Relaxed point defects in Sc3Ru2Zn (P4/mmm)

Each is one defect in a periodic cell, named by the atoms that it adds and removes. Nearby atoms may have rearranged, and its site needn't be the most stable one. Unless it was free, the lattice is the bulk crystal's, which may come from another functional.

One interstitial Be atom (BeRu24Sc36Zn12), relaxed in r2SCAN with the lattice free:
73
Lattice="6.4857 -0.0001 -9.665 -12.9714 -9.9171 9.6651 0 -0.0001 -19.3301" pbc="T T T"
Sc -0.006 -3.309 -22.451
Ru -1.614 -5 -20.973
Ru 1.602 -1.618 -20.973
Sc -3.249 -6.674 -19.341
Sc -0.006 -3.309 -19.341
Ru -4.891 -8.267 -17.724
Ru -1.614 -5 -17.709
Ru -1.596 -1.746 -17.679
Ru 1.602 -1.618 -17.709
Sc -3.249 -6.632 -16.264
Sc -3.249 -3.351 -16.251
Sc -0.006 -3.309 -16.231
Zn -8.147 -8.267 -14.556
Zn -4.836 -8.267 -14.461
Zn -4.839 -4.988 -14.483
Zn -1.659 -4.988 -14.483
Zn -1.659 -1.63 -14.534
Zn 1.647 -1.63 -14.483
Sc -9.734 -9.902 -12.753
Sc -6.512 -9.913 -12.76
Sc -6.512 -6.622 -12.76
Sc -3.249 -3.267 -12.766
Sc -0.006 -3.309 -12.786
Sc -3.249 -6.618 -12.689
Sc 3.237 0.001 -12.689
Ru -8.093 -8.267 -11.292
Ru -4.902 -4.872 -11.338
Ru -1.596 -4.872 -11.338
Ru 1.584 -1.746 -11.338
Ru -1.614 -1.618 -11.308
Ru -4.844 -8.267 -11.25
Sc -9.734 -9.86 -9.676
Sc -6.458 -6.617 -9.676
Sc -3.249 -6.006 -9.676
Sc -0.006 -3.309 -9.676
Sc -3.249 -3.071 -9.676
Sc 3.237 -0.612 -9.676
Sc 0.027 -0.001 -9.676
Sc 6.446 -0.001 -9.676
Ru -8.093 -8.267 -8.059
Ru -4.844 -8.267 -8.102
Ru -4.902 -4.872 -8.014
Ru -1.596 -4.872 -8.014
Ru 1.584 -1.746 -8.014
Ru -1.614 -1.618 -8.044
Sc -3.249 -6.618 -6.663
Sc 3.237 0.001 -6.663
Sc -12.957 -9.913 -6.592
Sc -9.734 -9.902 -6.599
Sc -6.512 -9.913 -6.592
Sc -6.512 -6.622 -6.592
Sc -3.249 -3.267 -6.586
Sc -0.006 -3.309 -6.566
Zn -4.836 -8.267 -4.891
Zn -4.839 -4.988 -4.869
Zn -1.659 -4.988 -4.869
Zn 1.647 -1.63 -4.869
Zn -8.147 -8.267 -4.796
Zn -1.659 -1.63 -4.818
Sc -6.471 -6.622 -3.095
Sc -3.249 -6.632 -3.088
Sc -3.249 -3.351 -3.1
Ru -1.596 -1.746 -1.673
Ru -8.139 -8.267 -1.585
Ru -4.891 -8.267 -1.627
Ru -4.883 -5 -1.643
Be -9.734 -8.267 -0.011
Sc -6.525 -6.617 -0.011
Sc -3.249 -3.547 -0.011
Ru -8.139 -8.267 1.563
Ru -4.883 -5 1.621
Sc -6.471 -6.622 3.073
Sc -12.957 -9.913 6.57
